Relaxed crystal structures

CaZrF6 (Fm-3m), relaxed in HSEsol:
{"group": "Fm-3m", "cell": {"a": 8.477}, "sites": [["Ca", "4a", 0, 0, 0], ["Zr", "4b", 0.5, 0.5, 0.5], ["F", "24e", 0.2643, 0, 0]]}

CaHfBr6 (P-31m), relaxed in r2SCAN:
{"group": "P-31m", "cell": {"a": 6.921, "c": 7.125}, "sites": [["Ca", "1a", 0, 0, 0], ["Hf", "1b", 0, 0, 0.5], ["Br", "6k", 0.3043, 0, 0.2815]]}

Ca2IrPdI (P-6m2), relaxed in r2SCAN:
{"group": "P-6m2", "cell": {"a": 4.345, "c": 8.225}, "sites": [["Ca", "2g", 0, 0, 0.2143], ["Pd", "1c", "1/3", "2/3", 0], ["Ir", "1e", "2/3", "1/3", 0], ["I", "1d", "1/3", "2/3", 0.5]]}

CaBr4 (P-1), relaxed in r2SCAN:
{"group": "P-1", "cell": {"a": 5.63, "b": 7.919, "c": 8.159, "alpha": 69.39, "beta": 85.57, "gamma": 69.83}, "sites": [["Ca", "2i", 0.1477, 0.1728, 0.1095], ["Br", "2i", 0.1004, 0.6629, 0.6094], ["Br", "2i", 0.2081, 0.5056, 0.164], ["Br", "2i", 0.2847, 0.9657, 0.8627], ["Br", "2i", 0.3815, 0.8166, 0.4212]]}
